Computed properties of MnV3P2 (I4mm)

MnV3P2 was built from HfTi3P2 (I4mm; itself a constructed crystal) by replacing Ti by V, then replacing Hf by Mn.

The geometry is from r2SCAN (our DFT code, 500 eV cutoff) under symmetry constraints. Values from the hybrid HSE06 (our DFT code) and PBEsol (our DFT code) follow a separate relaxation.

Computing times, on virtual CPUs of a shared AMD EPYC server
Method | k-points | One run
r2SCAN (our DFT code) | 10×10×10 | 2 min on 1 CPU
PBEsol (our DFT code) | 10×10×10 | 78 s on 1 CPU
r2SCAN+SOC (VASP) | 10×10×10 | not given
LAK (VASP) | 10×10×10 | not given
MS-B86bl (VASP) | 10×10×10 | not given
HSE06 (our DFT code) | 8×8×8 | 64 s on 8 CPUs
PBEsol+DMFT (w2dynamics) | 12×12×12 | not given
One run is the wall time to compute the 6-atom cell from scratch, at fixed geometry with those k-points, plus any analysis of its bands, orbitals and charges, which differs between methods. DMFT's k-points and times are for primitive cells, which can have fewer atoms, and one run covers its bands and all the iterations of its loop.

r2SCAN tends to overstate a metal's moments. The formation energy's elemental references include antiferromagnetic fcc Mn and orthorhombic P. HSE06 tends to make a metal's bands too wide and its moments too large, so a GGA is often nearer to measurement. The density of states is a broadened average over interpolated bands, and can be 20% or more from the value at the Fermi level itself. Bulk MnV3P2 was computed with parallel spins. At its relaxed geometry under PBEsol, one antiparallel start ends within 15 meV per magnetic atom, so the true order is left open. That test may not hold for r2SCAN, which finds much larger moments.

{"space_group": "I4mm (No. 107)", "abc_angstrom": [3.478, 3.478, 12.782], "angles": [90, 90, 90], "sites": [["P", "2a", 0, 0, 0.4552], ["P", "2a", 0, 0, 0.18], ["V", "2a", 0, 0, 0.6406], ["V", "4b", 0, 0.5, 0.3178], ["Mn", "2a", 0, 0, 0.9962]]}

Method | Formation energy (eV/atom) | Spin moment per atom (μB) | Volume per atom (Å³) | Density of states at E_F (states/eV per atom)
r2SCAN | −0.733 | 0.66 | 12.89 | 0.65
HSE06 | n/a | 0.85 | n/a | 0.28
PBEsol | −0.696 | 0.49 | 12.26 | 0.81

It has no band gap in r2SCAN, and the states at the Fermi level are mainly V d. It has none in HSE06 either. The hybrid HSE12s in our DFT code has no result, as its electronic state failed the program's own checks. Dynamical mean-field theory (PBEsol+DMFT in w2dynamics; U = 6 eV and J = 0.76 eV on Mn d; U = 4.9 eV and J = 0.64 eV on V d; a static U of 2 eV on P p) describes the paramagnet at 600 K. Such results depend on U and J, and some true Mott insulators stay metals. The paramagnet is a bad metal, in which d electrons of Mn scatter too strongly to form quasiparticles, so it has no mass enhancement. It has unscreened d moments of up to 2.7 μB.

At 0 K, r2SCAN finds no imaginary vibration at the zone centre, though PBEsol finds almost no stiffness against one strain.